Relaxed crystal structures

GdWO4Cl (C2/m), relaxed in r2SCAN+rVV10:
{"group": "C2/m", "cell": {"a": 10.33, "b": 7.308, "c": 6.875, "beta": 107.46}, "sites": [["Gd", "4i", 0.2219, 0, 0.1124], ["W", "4i", 0.3637, 0, 0.7335], ["O", "4i", 0.2979, 0, 0.4667], ["O", "4i", 0.4572, 0, 0.1945], ["O", "8j", 0.1996, 0.3111, 0.1556], ["Cl", "4i", 0.0091, 0, 0.7605]]}

GdTe2O5Cl (Cmcm), relaxed in r2SCAN+rVV10:
{"group": "Cmcm", "cell": {"a": 6.57, "b": 18.432, "c": 5.537}, "sites": [["Gd", "4c", 0, 0.2232, 0.25], ["Te", "8g", 0.2646, 0.3902, 0.25], ["O", "16h", 0.2345, 0.3191, 0.0154], ["O", "4c", 0, 0.4351, 0.25], ["Cl", "4c", 0, 0.0636, 0.25]]}

GdTe2O5Cl (P4/mmm), relaxed in r2SCAN+rVV10:
{"group": "P4/mmm", "cell": {"a": 3.888, "c": 8.377}, "sites": [["Gd", "1a", 0, 0, 0], ["Te", "2h", 0.5, 0.5, 0.261], ["O", "4i", 0, 0.5, 0.1825], ["O", "1c", 0.5, 0.5, 0], ["Cl", "1b", 0, 0, 0.5]]}

GdTe2O5Cl (P4/nmm), relaxed in r2SCAN+rVV10:
{"group": "P4/nmm", "origin": 2, "cell": {"a": 5.332, "c": 8.943}, "sites": [["Gd", "2a", 0.75, 0.25, 0], ["Te", "2c", 0.25, 0.25, 0.2527], ["Te", "2c", 0.25, 0.25, 0.7015], ["Cl", "2b", 0.75, 0.25, 0.5], ["O", "2c", 0.25, 0.25, 0.038], ["O", "8j", 0.0167, 0.0167, 0.8109]]}

GdTe2O5Cl (I4/mmm), relaxed in r2SCAN+rVV10:
{"group": "I4/mmm", "cell": {"a": 5.333, "c": 17.968}, "sites": [["Gd", "4d", 0, 0.5, 0.25], ["Te", "4e", 0, 0, 0.1023], ["Te", "4e", 0, 0, 0.3762], ["O", "4e", 0, 0, 0.2691], ["O", "16m", 0.2334, 0.2334, 0.156], ["Cl", "4c", 0, 0.5, 0]]}

La2GdO4Cl (P4/mmm), relaxed in r2SCAN+rVV10:
{"group": "P4/mmm", "cell": {"a": 3.999, "c": 9.085}, "sites": [["Gd", "1a", 0, 0, 0], ["La", "2h", 0.5, 0.5, 0.2708], ["O", "4i", 0, 0.5, 0.1528], ["Cl", "1b", 0, 0, 0.5]]}

Gd2SbO4Cl (I4/mmm), relaxed in r2SCAN+rVV10:
{"group": "I4/mmm", "cell": {"a": 5.41, "c": 17.828}, "sites": [["Gd", "4d", 0, 0.5, 0.25], ["Sb", "4e", 0, 0, 0.117], ["Gd", "4e", 0, 0, 0.3902], ["O", "16m", 0.2445, 0.2445, 0.1702], ["Cl", "4c", 0, 0.5, 0]]}

Tl2GdO2Cl (P-3m1), relaxed in r2SCAN+rVV10:
{"group": "P-3m1", "cell": {"a": 3.596, "c": 10.839}, "sites": [["Gd", "1a", 0, 0, 0], ["O", "2d", "1/3", "2/3", 0.1014], ["Tl", "2d", "1/3", "2/3", 0.7104], ["Cl", "1b", 0, 0, 0.5]]}

GdTe2O5Cl (Pmma), relaxed in r2SCAN+rVV10:
{"group": "Pmma", "cell": {"a": 7.438, "b": 3.838, "c": 8.933}, "sites": [["Gd", "2a", 0, 0, 0], ["Cl", "2c", 0, 0, 0.5], ["Te", "2f", 0.25, 0.5, 0.2532], ["Te", "2f", 0.25, 0.5, 0.7023], ["O", "2f", 0.25, 0.5, 0.0342], ["O", "2e", 0.25, 0, 0.1887], ["O", "2e", 0.25, 0, 0.8014], ["O", "4j", 0.9775, 0.5, 0.1851]]}
